Relaxed structures from a DFT study of these cases:
- an O vacancy with 2 N in place of 2 O beside it near the interface of amorphous Al2O3 on amorphous InGaZnO4
- an O vacancy near the interface of amorphous Al2O3 on amorphous InGaZnO4

They can include metastable forms and reference structures, such as a clean host or a free molecule. Learned potentials proposed many of the starting structures, and made any amorphous part.

A periodic cell (Al52Ga20In20N2O155Zn20), relaxed in r2SCAN:
269
Lattice="11 0 0 0 11 0 0 0 25.6374" pbc="T T T"
O 7.495 9.464 0.059
Ga 8.446 3.629 0.178
N 10.615 8.154 0.274
In 2.745 4.011 0.586
Zn 3.443 0.496 0.709
O 5.969 7.179 0.672
Zn 6.702 10.912 0.965
O 5.898 3.162 1.136
Ga 5.906 5.301 1.122
In 3.87 7.551 1.081
O 9.43 5.074 1.163
O 0.207 0.3 1.259
In 0.255 6.385 1.344
In 8.952 8.819 1.346
Zn 1.154 9.283 1.302
O 4.078 5.365 1.419
O 3.14 9.761 1.465
O 9.145 2.488 1.582
Zn 10.751 3.451 1.638
O 3.048 2.175 1.669
O 1.965 7.467 1.981
O 1.215 4.527 2.102
O 5.459 0.271 2.393
O 8.405 10.639 2.398
Ga 5.556 2.118 2.538
Ga 10.162 0.219 2.767
O 6.533 5.492 2.907
Zn 8.567 5.644 2.922
O 8.678 7.66 3.049
O 4.552 7.789 3.082
O 0.014 9.569 3.338
Ga 2.707 2.056 3.473
Zn 8.709 2.716 3.484
O 0.083 6.437 3.548
In 4.07 9.886 3.467
O 6.957 2.041 3.757
Zn 2.76 7.2 3.779
O 4.444 2.788 3.883
Zn 4.914 4.85 3.919
Ga 1.219 4.968 3.964
Ga 10.2 7.997 4.1
O 2.69 0.38 4.183
In 7.242 10.93 4.245
O 10.001 1.312 4.254
O 1.466 3.079 4.326
O 9.25 4.349 4.32
In 6.197 7.465 4.346
O 3.06 5.355 4.447
O 5.806 9.525 4.663
Zn 1.292 10.072 4.789
O 2.716 8.754 4.93
Ga 5.647 2.492 5.447
O 7.827 6.899 5.436
O 6.075 4.29 5.514
O 8.642 9.98 5.516
Zn 10.996 3.079 5.624
O 0.827 4.99 5.894
O 10.613 8.184 5.867
O 6.639 1.059 6.019
In 8.226 4.936 6.015
O 5.004 6.861 6.069
In 9.707 0.544 6.328
In 2.739 4.117 6.328
O 4.054 2.351 6.514
O 0.768 10.758 6.609
In 3.751 8.314 6.743
Zn 0.263 6.564 6.787
In 8.672 8.237 6.848
Zn 2.62 0.944 6.922
O 9.613 2.612 6.887
O 1.408 2.585 7.119
O 4.07 10.412 7.182
Zn 5.587 5.46 7.326
O 9.46 6.242 7.51
O 1.716 7.718 7.576
In 6.285 10.844 7.632
O 7.349 4.414 7.83
Ga 0.758 9.318 7.797
O 7.031 8.904 7.944
O 3.95 4.523 7.979
O 8.429 0.415 8.082
In 8.031 2.514 8.434
Ga 4.338 2.715 8.472
O 6.004 1.861 8.617
O 10.08 9.036 8.614
In 0.238 3.047 8.785
O 4.115 8.355 8.915
O 3.228 1.2 9.013
Zn 8.493 5.473 9.059
Ga 3.778 10.253 9.077
O 5.892 6.141 9.249
O 1.876 9.807 9.277
Zn 2.27 7.648 9.533
O 10.892 1.163 9.62
O 9.4 3.738 9.591
In 6.161 8.175 9.664
O 5.529 10.423 9.834
In 9.321 10.889 9.911
O 1.708 3.902 9.976
Zn 1.611 0.541 10.101
Ga 9.983 7.872 10.135
O 8.327 7.032 10.246
O 4.542 3.413 10.322
Ga 4.694 5.279 10.323
O 0.523 6.954 10.376
Zn 6.046 1.312 10.517
O 8.018 1.449 10.574
O 3.217 6.432 10.741
Ga 2.897 3.005 11.147
O 9.777 9.37 11.28
In 1.274 5.356 11.55
In 9.19 2.806 11.643
O 2.201 1.405 11.692
O 3.374 9.337 11.82
O 5.452 5.921 12.006
Zn 7.55 6.258 11.953
Ga 4.222 7.497 11.986
O 5.892 8.491 11.951
O 10.947 3.72 12.131
O 5.231 1.238 12.241
Zn 5.016 10.339 12.247
O 8.157 4.508 12.394
O 2.889 4.242 12.487
O 10.179 1.147 12.813
Ga 1.004 1.314 13.072
Ga 9.83 8.929 13.07
O 8.33 7.747 13.21
Ga 2.32 9.143 13.328
Zn 4.392 4.878 13.43
O 0.596 8.279 13.41
O 3.29 7.351 13.534
Ga 5.98 2.026 13.678
O 0.682 5.576 13.654
Ga 6.724 8.464 13.743
O 7.831 2.193 13.811
Al 0.019 3.99 13.869
O 1.576 10.79 13.931
O 5.907 3.832 14.03
O 6.314 10.216 14.046
Al 7.796 4.059 14.061
O 1.039 2.636 14.345
Al 0.745 6.972 14.626
O 9.55 9.936 14.566
In 9.367 1.073 14.796
O 9.527 3.873 14.854
O 7.521 5.587 15.039
O 3.161 9.253 15.113
O 5.81 7.637 15.235
Al 3.715 7.532 15.332
O 5.384 1.457 15.38
O 4.205 5.72 15.364
O 10.293 7.233 15.574
Al 2.007 10.47 15.659
Al 6.265 10.943 15.651
O 3.134 3.427 15.848
O 2.045 6.783 15.765
Al 5.902 5.723 15.85
Al 8.738 6.482 16.015
Al 9.913 8.971 16.01
Al 1.45 2.564 16.105
Al 2.562 5.082 16.133
O 7.906 0.307 16.236
O 2.286 1.035 16.321
Al 4.681 2.79 16.392
O 0.768 4.287 16.434
O 8.288 8.235 16.371
O 0.524 9.694 16.387
O 10.599 1.909 16.47
Al 9.901 3.608 16.702
O 5.825 4.127 16.797
O 5.628 9.782 16.81
Al 6.61 8.245 16.937
O 8.983 5.167 17.202
O 8.146 2.816 17.25
O 4.057 7.705 17.313
O 6.712 6.422 17.402
Al 7.366 4.336 17.643
O 2.813 10.2 17.71
Al 8.004 1.158 17.783
O 4.38 1.952 17.905
O 2.682 5.245 17.907
Al 4.282 9.355 17.857
Al 2.714 1.083 18.148
O 1.615 2.579 18.145
Al 1.061 9.602 18.093
Al 2.851 6.91 18.362
Al 1.188 4.357 18.478
O 1.476 7.962 18.54
O 10.328 3.505 18.594
O 10.295 9.087 18.614
O 6.59 0.567 18.683
Al 10.97 1.819 18.717
O 6.875 8.546 18.726
O 9.419 0.814 18.785
O 0.139 5.752 18.822
O 0.956 0.222 18.869
Al 7.315 6.831 19.152
Al 9.526 5.06 19.305
Al 10.812 7.428 19.263
Al 5.202 1.549 19.438
O 7.576 4.746 19.367
O 9.038 6.855 19.439
O 4.676 9.388 19.649
Al 9.605 10.306 19.694
Al 6.514 10 19.812
O 3.461 0.932 19.887
O 3.541 6.795 19.992
O 6.03 2.859 20.448
O 1.87 4.398 20.392
O 6.056 6.428 20.354
O 0.529 1.938 20.517
O 8.118 10.21 20.559
Al 1.083 0.217 20.736
Al 4.965 7.811 20.736
Al 6.254 4.683 20.815
O 2.232 9.799 20.836
O 5.676 0.384 20.909
O 0.425 7.314 20.935
Al 3.892 10.544 20.959
O 9.816 4.792 21.121
Al 3.059 5.519 21.095
O 10.606 10.305 21.102
Al 1.406 3.061 21.486
O 6.324 8.818 21.477
O 4.498 4.67 21.716
Al 6.606 1.704 21.765
Al 1.778 8.29 21.753
Al 0.245 5.732 21.854
O 3.76 8.202 22.04
O 8.329 2.152 22.224
Al 7.757 9.571 22.163
Al 8.89 3.866 22.337
O 7.332 4.767 22.3
O 2.822 2.485 22.449
O 2.068 6.244 22.408
O 1.146 0.441 22.531
O 0.604 4.024 22.691
O 3.97 10.964 22.786
Al 4.245 3.402 22.938
Al 10.849 10.161 22.92
O 7.13 0.059 23.112
O 5.671 2.362 23.123
O 9.21 9.195 23.078
Al 2.576 0.913 23.308
N 0.834 8.615 23.367
O 10.678 6.232 23.531
Al 4.403 7.837 23.61
O 5.753 6.753 23.661
Al 8.48 1.18 23.781
Al 7.159 5.751 23.785
Al 5.423 10.823 23.812
O 9.332 3.968 24.084
Al 1.541 6.965 24.062
Al 9.956 7.834 24.073
O 10.104 0.556 24.16
Al 0.08 4.404 24.324
O 8.174 7.142 24.318
O 5.38 9.148 24.295
O 4.171 3.523 24.69
O 3.14 7.436 24.727
O 2.083 0.811 24.951
O 7.597 2.031 25.036
Al 5.787 2.579 25.048
Al 6.69 8.045 24.964
O 6.924 4.676 25.204
O 1.336 5.454 25.169
O 5.23 0.801 25.278
Al 0.383 1.166 25.359
O 0.463 2.961 25.413

A periodic cell (Al52Ga20In20N2O155Zn20), relaxed in r2SCAN:
269
Lattice="11 0 0 0 11 0 0 0 25.6374" pbc="T T T"
O 7.54 9.617 0.068
Ga 8.409 3.579 0.224
In 9.579 9.787 0.443
In 2.547 4.122 0.496
Zn 3.423 0.625 0.694
O 5.83 7.156 0.739
Zn 6.852 0.198 0.871
Ga 5.76 5.252 1.141
O 1.566 7.866 1.129
O 5.786 3.167 1.238
O 9.225 5.034 1.209
In 3.708 7.529 1.165
O 0.24 0.198 1.275
O 3.921 5.385 1.447
In 10.862 6.543 1.37
O 2.854 2.257 1.632
O 9.27 2.431 1.562
Zn 10.746 3.583 1.583
O 3.39 9.89 1.6
Zn 1.487 9.665 1.783
O 1.047 4.795 2.145
O 8.686 10.627 2.348
O 5.763 0.297 2.472
Ga 5.817 2.13 2.671
O 6.478 5.522 2.925
O 9.578 7.342 2.884
Ga 10.307 0.222 2.956
Zn 8.496 5.709 3.033
O 4.374 7.747 3.156
Ga 2.808 2.119 3.446
Zn 8.936 2.776 3.471
O 0.371 9.726 3.508
In 4.268 9.935 3.541
O 7.224 2.084 3.829
O 1.135 6.869 3.828
O 4.576 2.719 3.925
Zn 5.013 4.732 4.009
Ga 1.409 5.013 3.983
O 2.865 0.44 4.131
Ga 10.712 8.027 4.126
In 7.386 10.911 4.152
O 1.56 3.127 4.293
O 9.394 4.422 4.339
O 10.197 1.396 4.359
Zn 2.962 7.192 4.369
In 6.104 7.356 4.353
O 6.024 9.412 4.541
O 3.246 5.233 4.622
Zn 1.576 10.262 4.994
O 7.895 6.863 5.226
O 2.98 8.944 5.163
O 8.781 10.053 5.476
Ga 5.654 2.44 5.575
Zn 0.061 3.093 5.593
O 6.163 4.224 5.583
O 6.535 0.904 5.933
O 0.872 4.985 5.912
O 10.696 8.217 5.947
In 8.305 4.927 6.032
O 5.023 6.854 6.141
In 9.79 0.584 6.415
In 2.77 4.109 6.434
O 4.076 2.357 6.619
In 8.674 8.247 6.7
O 0.839 10.798 6.725
Zn 0.298 6.545 6.829
O 9.653 2.666 6.92
In 3.882 8.34 6.97
Zn 2.667 0.952 7.116
O 1.435 2.575 7.136
O 4.146 10.435 7.342
Zn 5.646 5.425 7.377
O 9.442 6.273 7.46
O 1.78 7.682 7.624
In 6.327 10.846 7.678
Ga 0.775 9.268 7.805
O 7.405 4.437 7.854
O 7.036 8.855 7.864
O 8.434 0.437 8.085
O 3.998 4.534 8.078
In 8.075 2.549 8.498
O 6.049 1.887 8.632
Ga 4.378 2.719 8.575
O 10.092 9.05 8.617
In 0.243 3.061 8.784
O 3.272 1.195 9.117
Zn 8.531 5.508 9.072
O 4.18 8.355 9.084
Ga 3.841 10.248 9.239
O 5.908 6.139 9.267
O 1.909 9.771 9.299
O 10.905 1.139 9.522
O 9.448 3.793 9.628
Zn 2.234 7.648 9.6
In 6.281 8.163 9.691
O 5.654 10.424 9.861
In 9.33 10.911 9.933
O 1.709 3.88 9.989
Zn 1.588 0.504 10.094
Ga 9.974 7.898 10.132
O 8.304 7.069 10.245
Ga 4.658 5.28 10.291
O 4.533 3.408 10.398
O 0.471 6.915 10.353
Zn 6.094 1.306 10.556
O 8.048 1.501 10.551
O 3.172 6.397 10.748
Ga 2.871 2.977 11.197
O 9.738 9.379 11.277
In 1.197 5.305 11.558
O 2.162 1.363 11.679
In 9.204 2.822 11.692
O 3.376 9.343 11.788
O 5.887 8.469 11.95
O 5.414 5.915 11.994
Zn 7.51 6.263 11.968
Ga 4.208 7.488 11.952
O 5.167 1.222 12.219
O 10.986 3.621 12.23
O 8.11 4.506 12.346
Zn 5.014 10.318 12.305
O 2.814 4.21 12.539
O 10.096 1.046 12.742
Ga 0.918 1.242 13.011
Ga 9.794 8.964 13.076
O 8.306 7.756 13.213
Ga 2.295 9.124 13.292
Zn 4.335 4.89 13.409
O 0.549 8.288 13.359
O 3.251 7.35 13.492
O 0.539 5.609 13.571
Ga 5.889 2.022 13.664
O 7.741 2.155 13.717
Ga 6.685 8.438 13.748
O 1.522 10.737 13.895
O 5.848 3.828 13.998
Al 0.088 3.967 14.023
Al 7.733 4.029 14.002
O 6.243 10.19 14.038
O 0.996 2.466 14.327
Al 0.664 6.981 14.568
O 9.507 9.962 14.575
In 9.295 1.106 14.759
O 9.433 3.724 14.772
O 7.454 5.585 14.945
O 3.119 9.232 15.091
O 5.741 7.608 15.208
O 4.118 5.696 15.349
Al 3.64 7.504 15.307
O 5.305 1.442 15.362
O 10.228 7.253 15.533
Al 1.942 10.429 15.627
Al 6.181 10.926 15.64
O 1.961 6.774 15.706
Al 5.833 5.685 15.785
O 3.075 3.413 15.852
Al 8.664 6.496 15.917
O 0.653 4.269 15.962
Al 9.848 8.975 16.011
Al 1.429 2.508 16.068
Al 2.403 5.048 16.082
O 7.82 0.32 16.199
O 2.27 0.975 16.308
O 8.207 8.238 16.309
Al 4.616 2.771 16.394
O 0.477 9.651 16.384
O 10.562 1.894 16.505
Al 9.865 3.622 16.607
O 5.786 4.098 16.744
O 5.554 9.748 16.793
Al 6.543 8.217 16.903
O 8.943 5.159 17.044
O 8.119 2.808 17.224
O 6.652 6.388 17.339
O 3.94 7.671 17.271
Al 7.344 4.337 17.561
O 2.735 10.134 17.734
Al 7.906 1.159 17.75
Al 4.212 9.309 17.845
O 4.329 1.939 17.911
O 2.353 5.234 17.867
O 1.562 2.577 18.022
Al 2.655 1.047 18.138
Al 0.987 9.562 18.099
Al 2.744 6.87 18.324
O 10.376 3.632 18.457
Al 10.894 1.813 18.568
O 1.329 7.88 18.587
O 10.196 9.094 18.595
O 6.515 0.53 18.667
O 9.332 0.838 18.73
O 6.821 8.495 18.694
O 0.889 0.199 18.837
Al 1.216 4.206 18.845
Al 7.279 6.766 19.07
O 9.029 6.736 19.206
O 7.534 4.707 19.291
Al 10.692 7.435 19.336
Al 9.466 4.954 19.396
Al 5.149 1.531 19.453
O 0.242 5.653 19.582
O 4.614 9.359 19.628
Al 9.53 10.357 19.646
O 3.617 6.689 19.846
Al 6.447 9.965 19.786
O 3.4 0.904 19.878
O 0.394 2.019 20.321
O 6.035 2.813 20.447
O 2.145 3.988 20.361
O 6.114 6.399 20.355
O 8.059 10.189 20.541
Al 1.006 0.281 20.721
Al 4.955 7.733 20.674
Al 6.229 4.641 20.8
O 5.618 0.368 20.929
Al 3.055 5.381 20.931
O 2.17 9.779 20.914
Al 3.83 10.526 20.963
O 9.599 4.622 21.128
O 10.837 7.653 21.086
O 10.531 10.37 21.076
O 6.249 8.793 21.411
Al 1.393 2.804 21.602
O 4.518 4.641 21.607
Al 0.095 5.739 21.657
Al 6.517 1.707 21.819
O 1.864 6.318 21.823
Al 2.03 8.161 21.891
O 3.832 8.09 22.041
Al 7.62 9.547 22.131
Al 10.651 9.039 22.209
O 1.209 1.009 22.315
O 8.242 2.094 22.335
Al 8.79 3.823 22.444
O 7.23 4.704 22.353
O 2.941 2.6 22.607
O 0.601 4.053 22.587
O 3.934 10.902 22.814
O 9.018 8.81 22.903
Al 4.291 3.574 23.018
O 5.678 2.451 23.203
O 7.074 10.984 23.175
Al 2.602 0.982 23.3
O 10.21 6.029 23.275
N 1.005 8.66 23.314
O 5.195 6.19 23.632
Al 4.35 7.661 23.66
Al 6.766 5.611 23.807
Al 8.383 1.177 23.888
Al 5.358 10.688 23.862
Al 9.396 7.39 24.003
O 9.331 3.742 24.173
Al 0.032 4.523 24.189
O 5.449 8.963 24.247
O 7.695 7.032 24.323
O 9.867 0.573 24.638
O 4.141 3.591 24.79
O 3.078 7.601 24.799
Al 1.254 7.68 24.845
O 2.032 0.746 24.923
Al 5.692 2.609 25.109
O 7.461 1.899 25.237
O 6.81 4.535 25.235
O 1.064 5.666 25.156
O 5.135 0.768 25.268
Al 6.687 8.165 25.274
Al 0.396 1.243 25.377
O 0.59 3.055 25.404
N 10.313 7.949 25.469

A periodic cell (Al52Ga20In20N2O155Zn20, charge +4), relaxed in HSE06:
269
Lattice="11 0 0 0 11 0 0 0 25.6374" pbc="T T T"
O 7.541 9.4 0.109
In 2.683 3.867 0.512
Zn 6.911 0.163 0.575
O 0.896 7.363 0.617
Zn 3.645 0.441 0.723
Ga 8.068 3.543 0.704
O 6.09 7.305 0.845
In 3.817 7.536 0.988
Ga 5.81 5.342 1.1
O 3.965 5.446 1.122
O 6.071 3.162 1.215
O 8.9 5.142 1.264
Zn 1.15 9.203 1.391
O 3.121 9.505 1.421
O 0.274 0.785 1.515
Zn 10.951 2.733 1.635
In 10.776 5.97 1.56
O 3.1 2.176 1.663
O 9.07 2.478 1.792
In 7.701 8.59 2.001
O 5.398 0.228 2.088
O 0.975 4.308 2.118
O 8.491 10.489 2.473
Ga 5.682 1.983 2.566
O 9.285 7.388 2.701
Ga 10.217 0.053 2.813
O 6.317 5.481 2.938
O 4.238 7.589 3.065
Zn 8.316 5.593 3.207
O 0.308 9.516 3.244
In 4.176 9.746 3.31
Ga 2.757 1.936 3.454
O 0.854 6.593 3.465
O 6.335 9.086 3.626
Zn 8.827 2.605 3.72
O 7.042 1.864 3.804
O 4.511 2.58 3.887
Ga 1.332 4.736 3.944
Ga 10.582 7.919 3.948
O 2.832 0.205 3.966
Zn 4.969 4.537 4.073
Zn 2.737 7.04 4.179
O 10.015 1.094 4.331
O 9.308 4.357 4.345
In 7.389 10.833 4.284
O 1.508 2.887 4.386
In 5.912 7.174 4.424
O 3.148 5.127 4.49
Zn 1.508 10.082 4.876
O 2.92 8.742 5.034
O 7.786 6.712 5.157
Ga 5.549 2.24 5.537
O 6.148 4.004 5.571
O 8.642 9.926 5.63
O 10.603 8.052 5.722
O 6.18 0.551 5.833
Zn 0.009 3.075 5.797
O 0.864 4.943 5.828
In 8.242 4.785 6.074
O 4.936 6.799 6.195
In 9.772 0.475 6.411
In 2.719 4.014 6.414
O 3.963 2.254 6.569
O 0.82 10.696 6.641
O 9.351 2.584 6.662
In 8.648 8.096 6.701
Zn 0.279 6.527 6.773
In 3.729 8.28 6.958
Zn 2.588 0.901 7.167
O 1.311 2.595 7.264
O 4.018 10.345 7.301
O 9.432 6.199 7.402
Zn 5.604 5.41 7.506
O 1.699 7.698 7.617
In 6.365 10.766 7.719
O 7.015 8.758 7.846
O 7.363 4.443 7.907
Ga 0.796 9.32 7.924
O 3.965 4.446 7.977
O 8.454 0.412 8.105
O 6.067 1.847 8.536
In 8.092 2.531 8.481
Ga 4.392 2.692 8.549
O 10.101 9.01 8.603
O 3.29 1.18 9.125
In 0.368 3.053 9.073
Zn 8.572 5.49 9.077
O 4.155 8.331 9.059
Ga 3.85 10.224 9.194
O 5.879 6.13 9.351
O 1.925 9.771 9.365
O 10.986 1.074 9.54
O 9.477 3.74 9.57
Zn 2.267 7.634 9.638
In 6.252 8.146 9.697
O 5.668 10.41 9.78
In 9.361 10.93 9.966
O 1.851 3.946 10.084
Zn 1.657 0.471 10.237
O 8.359 7.054 10.235
Ga 10.016 7.899 10.156
O 4.63 3.417 10.361
O 0.53 6.941 10.414
Zn 6.124 1.284 10.522
Ga 4.739 5.286 10.495
O 8.085 1.517 10.556
O 3.248 6.454 10.84
Ga 3.015 2.997 11.24
O 9.802 9.396 11.284
In 1.369 5.401 11.646
O 2.211 1.447 11.744
In 9.17 2.863 11.744
O 3.422 9.419 11.873
Zn 7.591 6.315 11.992
Ga 4.259 7.566 12.039
O 5.926 8.532 11.963
O 10.918 3.865 12.14
O 5.485 5.984 12.106
O 5.3 1.281 12.244
O 8.128 4.551 12.404
Zn 5.036 10.391 12.436
O 2.986 4.259 12.529
O 10.207 1.219 12.795
Ga 1.021 1.363 13.126
Ga 9.859 8.951 13.083
O 8.355 7.786 13.213
O 0.614 8.305 13.428
Ga 2.327 9.191 13.355
Zn 4.432 4.927 13.511
O 3.283 7.422 13.566
Ga 6.024 2.091 13.69
O 7.882 2.262 13.787
O 0.837 5.608 13.75
Ga 6.758 8.496 13.762
Al 0.035 4.078 13.886
O 1.558 10.82 13.946
O 5.945 3.878 14.098
Al 7.817 4.13 14.091
O 6.322 10.245 14.069
O 1.043 2.717 14.337
O 9.54 9.988 14.541
Al 0.781 7.035 14.685
In 9.386 1.113 14.784
O 9.542 4.015 14.854
O 7.528 5.641 15.073
O 3.168 9.317 15.135
O 5.809 7.673 15.232
Al 3.741 7.596 15.341
O 5.403 1.508 15.371
O 4.198 5.774 15.373
O 10.297 7.296 15.577
Al 6.284 0.004 15.665
Al 1.993 10.52 15.674
O 3.127 3.469 15.832
Al 5.898 5.74 15.857
O 2.06 6.87 15.881
Al 8.752 6.537 16.025
Al 9.886 9.03 15.989
Al 1.421 2.618 16.102
Al 2.569 5.114 16.116
O 7.928 0.384 16.212
O 2.253 1.093 16.307
O 10.57 1.993 16.396
Al 4.677 2.84 16.377
O 8.272 8.283 16.355
O 0.492 9.75 16.374
O 0.772 4.353 16.464
Al 9.9 3.677 16.693
O 5.815 4.17 16.828
O 5.634 9.832 16.798
Al 6.586 8.27 16.909
O 8.17 2.937 17.207
O 9.029 5.258 17.248
O 4.06 7.77 17.28
O 6.725 6.439 17.398
Al 7.372 4.436 17.64
Al 8.016 1.283 17.726
O 2.759 10.265 17.684
Al 4.237 9.43 17.77
O 4.33 2.004 17.878
O 2.706 5.29 17.889
Al 2.684 1.151 18.125
O 1.569 2.61 18.134
Al 0.998 9.702 18.074
Al 2.727 6.994 18.16
Al 1.198 4.411 18.448
O 6.565 0.692 18.565
O 10.354 3.597 18.633
O 1.435 8.085 18.584
O 10.248 9.186 18.599
O 6.822 8.565 18.695
O 9.409 0.956 18.757
Al 10.975 1.903 18.8
O 0.904 0.271 18.907
O 0.211 5.862 18.904
Al 7.298 6.869 19.129
Al 9.565 5.176 19.26
Al 10.751 7.548 19.28
Al 5.172 1.636 19.389
O 7.599 4.806 19.388
O 9.022 6.941 19.407
O 4.656 9.464 19.552
Al 6.475 10.125 19.604
Al 9.567 10.439 19.629
O 3.394 1.012 19.867
O 3.34 6.982 19.922
O 2.021 4.31 20.233
O 5.936 6.425 20.235
O 5.999 2.901 20.424
O 8.035 10.335 20.402
O 0.535 1.944 20.605
Al 5.021 7.907 20.602
Al 1.079 0.195 20.761
O 5.631 0.433 20.776
Al 6.221 4.7 20.756
O 2.25 9.79 20.778
Al 3.107 5.492 20.918
Al 3.894 10.614 20.863
O 0.372 7.577 20.973
O 9.859 5.043 21.132
Al 2.157 8.007 21.075
O 10.487 10.486 21.093
Al 1.48 3.125 21.4
O 6.311 8.811 21.413
Al 6.59 1.691 21.75
O 4.491 4.704 21.689
Al 0.323 5.951 21.872
O 3.842 8.229 21.931
Al 7.605 9.763 21.99
O 8.28 2.326 22.087
Al 8.854 4.035 22.131
O 2.109 6.35 22.109
O 7.3 4.91 22.263
O 2.78 2.483 22.479
O 1.147 0.262 22.616
O 0.71 4.185 22.565
O 3.967 10.984 22.687
O 9.029 9.236 22.832
O 6.969 0.162 22.93
Al 4.218 3.425 22.904
Al 10.484 10.514 22.868
O 5.703 2.498 23.082
Al 2.589 0.879 23.289
O 10.877 6.714 23.53
Al 4.306 7.892 23.543
Al 5.397 10.851 23.706
Al 8.77 1.98 23.788
O 9.447 3.725 23.84
Al 7.005 5.745 23.783
Al 9.607 7.914 23.824
O 5.637 6.804 23.861
O 10.035 0.831 24.041
Al 0.204 3.931 24.194
O 8.092 7.114 24.283
O 5.292 9.19 24.309
N 10.823 9.326 24.419
Al 1.363 6.769 24.629
O 2.978 7.511 24.627
O 4.16 3.514 24.677
Al 6.617 8.094 24.927
O 2.303 0.722 24.976
Al 5.788 2.672 24.957
O 7.606 2.095 25.108
O 1.265 5.066 25.065
O 5.298 0.872 25.157
O 6.764 4.652 25.168
Al 0.532 0.858 25.335
O 0.57 2.66 25.322
N 0.312 9.924 25.371
